Relaxed structures from a DFT study of these cases:
- B in place of one Ni atom in the top plane of the Ni-terminated δ-Ni2Si(100) surface; axes b < a < c
- B in place of one Ni atom 0.7 Å below the Ni-terminated δ-Ni2Si(100) surface; axes b < a < c
- B in place of one Ni atom 3.8 Å below the Ni-terminated δ-Ni2Si(100) surface; axes b < a < c
- B in place of one Ni atom 4.4 Å below the Ni-terminated δ-Ni2Si(100) surface; axes b < a < c

They can include metastable forms, forms that only their symmetry keeps from distorting, and reference structures, such as a clean host or a free molecule. Many lattices were held, and may come from another functional. Learned potentials proposed many of the starting structures, and made any amorphous part.

A slab (1 B, 39 Ni and 20 Si atoms), relaxed in rev-vdW-DF2 with the first 24 atoms held:
60
Lattice="7.9554 0 0 -3.4654 6.5672 0 0 0 25.6" pbc="T T F"
Ni 0.833 1.489 5.5
Ni -0.9 4.773 5.5
Ni 3.056 2.662 6.145
Ni 1.323 5.945 6.145
Si 6.811 0.446 6.372
Si 5.078 3.729 6.372
Si 2.833 0.446 6.732
Si 1.101 3.729 6.732
Ni -0.922 2.662 6.958
Ni -2.655 5.945 6.958
Ni 4.811 1.489 7.603
Ni 3.078 4.773 7.603
Ni 1.412 1.794 8.006
Ni -0.321 5.078 8.006
Ni 7.145 0.622 8.652
Ni 5.412 3.905 8.652
Si 3.39 2.838 8.878
Si 1.657 6.122 8.878
Si -0.588 2.838 9.238
Si -2.321 6.122 9.238
Ni 3.167 0.622 9.464
Ni 1.434 3.905 9.464
Ni 5.39 1.794 10.109
Ni 3.657 5.078 10.109
Ni 0.811 1.476 10.544
Ni -0.923 4.762 10.544
Ni 3.044 2.663 11.13
Ni 1.317 5.936 11.13
Si 6.804 0.44 11.401
Si 5.07 3.726 11.401
Si 2.812 0.435 11.744
Si 1.081 3.719 11.738
Ni -0.921 2.662 12.045
Ni -2.654 5.946 12.046
Ni 4.776 1.47 12.548
Ni 3.051 4.758 12.593
Ni 1.423 1.81 13.046
Ni -0.303 5.08 13.046
Ni 7.17 0.628 13.652
Ni 5.432 3.922 13.652
Si 3.408 2.857 13.931
Si 1.683 6.125 13.931
Si -0.596 2.833 14.352
Si -2.353 6.105 14.377
Ni 3.136 0.606 14.462
Ni 1.433 3.905 14.524
Ni 5.341 1.767 14.933
Ni 3.625 5.06 15.069
Ni 0.896 1.546 15.611
Ni -0.818 4.792 15.612
Ni 3.175 2.57 16.205
Ni 1.314 6.095 16.205
Si 2.775 0.415 16.779
Ni -1.06 2.588 16.755
Si 1.059 3.707 16.797
Ni -2.695 5.926 16.783
B 4.935 1.554 16.856
Si 6.752 0.379 16.966
Si 4.992 3.72 16.963
Ni 2.995 4.729 17.437

A slab (1 B, 39 Ni and 20 Si atoms), relaxed in rev-vdW-DF2 with the first 24 atoms held:
60
Lattice="7.9554 0 0 -3.4654 6.5672 0 0 0 25.6" pbc="T T F"
Ni 0.833 1.489 5.5
Ni -0.9 4.773 5.5
Ni 3.056 2.662 6.145
Ni 1.323 5.945 6.145
Si 6.811 0.446 6.372
Si 5.078 3.729 6.372
Si 2.833 0.446 6.732
Si 1.101 3.729 6.732
Ni -0.922 2.662 6.958
Ni -2.655 5.945 6.958
Ni 4.811 1.489 7.603
Ni 3.078 4.773 7.603
Ni 1.412 1.794 8.006
Ni -0.321 5.078 8.006
Ni 7.145 0.622 8.652
Ni 5.412 3.905 8.652
Si 3.39 2.838 8.878
Si 1.657 6.122 8.878
Si -0.588 2.838 9.238
Si -2.321 6.122 9.238
Ni 3.167 0.622 9.464
Ni 1.434 3.905 9.464
Ni 5.39 1.794 10.109
Ni 3.657 5.078 10.109
Ni 0.845 1.509 10.534
Ni -0.876 4.772 10.534
Ni 3.075 2.665 11.145
Ni 1.337 5.959 11.145
Si 6.818 0.465 11.362
Si 5.099 3.724 11.36
Si 1.113 3.735 11.732
Si 2.852 0.455 11.768
Ni -2.64 5.953 11.915
Ni -0.888 2.68 12.023
Ni 4.82 1.493 12.602
Ni 3.069 4.767 12.586
Ni 1.458 1.85 13.086
Ni -0.249 5.085 13.087
Ni 7.199 0.664 13.601
Ni 5.478 3.925 13.6
Si 3.464 2.885 13.956
Si 1.738 6.156 13.956
Si -2.263 6.152 14.132
Si -0.539 2.864 14.349
Ni 3.215 0.647 14.513
Ni 1.455 3.916 14.593
Ni 5.444 1.824 15.047
Ni 3.734 5.118 14.973
Ni 0.955 1.168 15.789
Ni -1.095 5.052 15.789
Ni 3.1 2.719 16.184
Ni 1.396 5.949 16.184
B -2.941 5.793 16.512
Ni -0.784 2.734 16.665
Si 2.987 0.526 16.832
Si 6.847 0.504 16.85
Si 5.148 3.725 16.85
Si 1.209 3.786 16.925
Ni 3.286 4.881 17.395
Ni 4.913 1.543 17.465

A slab (1 B, 39 Ni and 20 Si atoms), relaxed in rev-vdW-DF2 with the first 24 atoms held:
60
Lattice="7.9554 0 0 -3.4654 6.5672 0 0 0 25.6" pbc="T T F"
Ni 0.833 1.489 5.5
Ni -0.9 4.773 5.5
Ni 3.056 2.662 6.145
Ni 1.323 5.945 6.145
Si 6.811 0.446 6.372
Si 5.078 3.729 6.372
Si 2.833 0.446 6.732
Si 1.101 3.729 6.732
Ni -0.922 2.662 6.958
Ni -2.655 5.945 6.958
Ni 4.811 1.489 7.603
Ni 3.078 4.773 7.603
Ni 1.412 1.794 8.006
Ni -0.321 5.078 8.006
Ni 7.145 0.622 8.652
Ni 5.412 3.905 8.652
Si 3.39 2.838 8.878
Si 1.657 6.122 8.878
Si -0.588 2.838 9.238
Si -2.321 6.122 9.238
Ni 3.167 0.622 9.464
Ni 1.434 3.905 9.464
Ni 5.39 1.794 10.109
Ni 3.657 5.078 10.109
Ni 0.834 1.489 10.512
Ni -0.95 4.746 10.53
Ni 3.062 2.665 11.147
Ni 1.293 5.93 11.143
Si 6.795 0.437 11.394
Si 5.083 3.732 11.546
Si 2.806 0.44 11.743
Si 1.08 3.71 11.743
Ni -0.923 2.634 12.006
Ni -2.679 5.96 12.005
Ni 4.794 1.493 12.561
Ni 3.071 4.755 12.561
Ni 1.354 1.764 13.02
Ni -0.441 5.016 12.987
Ni 7.1 0.599 13.7
Si 1.6 6.092 13.786
Si 3.465 2.878 13.865
Si -0.719 2.851 14.278
Si -2.383 6.007 14.276
Ni 3.104 0.624 14.39
Ni 1.401 3.852 14.39
Ni 5.273 1.878 14.986
Ni 3.66 4.936 14.985
Ni -0.729 4.863 15.433
B 5.414 3.907 15.498
Ni 0.774 1.459 15.606
Ni 1.346 5.958 15.99
Ni 3.058 2.664 16.145
Si 2.782 0.408 16.713
Si 6.836 0.46 16.699
Ni -1.163 2.819 16.706
Si 1.039 3.709 16.713
Ni -2.661 5.659 16.705
Ni 4.798 1.334 17.417
Ni 2.942 4.852 17.416
Si 4.749 3.556 17.627

A slab (1 B, 39 Ni and 20 Si atoms), relaxed in rev-vdW-DF2 with the first 24 atoms held:
60
Lattice="7.9554 0 0 -3.4654 6.5672 0 0 0 25.6" pbc="T T F"
Ni 0.833 1.489 5.5
Ni -0.9 4.773 5.5
Ni 3.056 2.662 6.145
Ni 1.323 5.945 6.145
Si 6.811 0.446 6.372
Si 5.078 3.729 6.372
Si 2.833 0.446 6.732
Si 1.101 3.729 6.732
Ni -0.922 2.662 6.958
Ni -2.655 5.945 6.958
Ni 4.811 1.489 7.603
Ni 3.078 4.773 7.603
Ni 1.412 1.794 8.006
Ni -0.321 5.078 8.006
Ni 7.145 0.622 8.652
Ni 5.412 3.905 8.652
Si 3.39 2.838 8.878
Si 1.657 6.122 8.878
Si -0.588 2.838 9.238
Si -2.321 6.122 9.238
Ni 3.167 0.622 9.464
Ni 1.434 3.905 9.464
Ni 5.39 1.794 10.109
Ni 3.657 5.078 10.109
Ni 0.818 1.486 10.506
Ni -0.863 4.796 10.704
Ni 3.019 2.64 11.121
Ni 1.35 5.97 11.131
Si 6.824 0.45 11.35
Si 5.046 3.717 11.327
Si 2.845 0.416 11.794
Si 1.102 3.75 11.771
Ni -0.924 2.648 12.013
Ni -2.666 5.962 11.996
Ni 3.087 4.761 12.546
Ni 4.774 1.517 12.56
Ni 1.359 1.732 13
B -0.512 4.389 13.115
Ni 7.077 0.584 13.625
Ni 5.463 3.955 13.562
Si 1.585 6.116 13.745
Si 3.389 2.872 13.902
Ni 1.324 3.892 14.242
Ni 3.109 0.643 14.344
Si -2.443 6.137 14.326
Si -0.714 2.674 14.419
Ni 5.244 1.799 15.027
Ni 3.569 4.996 14.993
Ni -0.76 4.865 15.184
Ni 0.819 1.49 15.627
Ni 1.316 5.966 15.963
Ni 2.952 2.643 16.124
Si 2.817 0.382 16.68
Si 6.816 0.466 16.741
Ni -1.056 2.79 16.704
Si 1.026 3.786 16.661
Ni -2.635 5.781 16.652
Si 4.815 3.609 16.99
Ni 4.784 1.379 17.395
Ni 2.959 4.853 17.373

A slab (1 B, 39 Ni and 20 Si atoms), relaxed in rev-vdW-DF2 with the first 24 atoms held:
60
Lattice="7.9554 0 0 -3.4654 6.5672 0 0 0 25.6" pbc="T T F"
Ni 0.833 1.489 5.5
Ni -0.9 4.773 5.5
Ni 3.056 2.662 6.145
Ni 1.323 5.945 6.145
Si 6.811 0.446 6.372
Si 5.078 3.729 6.372
Si 2.833 0.446 6.732
Si 1.101 3.729 6.732
Ni -0.922 2.662 6.958
Ni -2.655 5.945 6.958
Ni 4.811 1.489 7.603
Ni 3.078 4.773 7.603
Ni 1.412 1.794 8.006
Ni -0.321 5.078 8.006
Ni 7.145 0.622 8.652
Ni 5.412 3.905 8.652
Si 3.39 2.838 8.878
Si 1.657 6.122 8.878
Si -0.588 2.838 9.238
Si -2.321 6.122 9.238
Ni 3.167 0.622 9.464
Ni 1.434 3.905 9.464
Ni 5.39 1.794 10.109
Ni 3.657 5.078 10.109
Ni 0.808 1.476 10.509
Ni -0.863 4.792 10.63
Ni 3.003 2.634 11.122
Ni 1.345 5.957 11.138
Si 5.024 3.7 11.346
Si 6.822 0.451 11.364
Si 2.852 0.419 11.81
Si 1.089 3.759 11.811
Ni -0.926 2.686 12
Ni -2.636 5.929 12
Ni 4.793 1.504 12.558
Ni 3.08 4.749 12.557
B -0.919 4.762 12.747
Ni 1.332 1.752 12.999
Ni 7.061 0.577 13.631
Ni 5.433 3.916 13.616
Si 1.526 6.052 13.718
Si 3.434 2.861 13.931
Ni 3.119 0.687 14.35
Si -0.628 2.727 14.318
Ni 1.461 3.827 14.35
Si -2.434 6.151 14.318
Ni 5.311 1.788 15.018
Ni -0.665 4.896 14.974
Ni 3.608 5.017 15.018
Ni 0.867 1.506 15.623
Ni 1.356 5.963 15.946
Ni 3.014 2.64 16.18
Ni -1.014 2.867 16.613
Ni -2.536 5.753 16.613
Si 2.885 0.386 16.692
Si 6.896 0.49 16.655
Si 1.08 3.805 16.692
Si 4.852 3.609 17.06
Ni 4.881 1.369 17.383
Ni 3.019 4.898 17.382
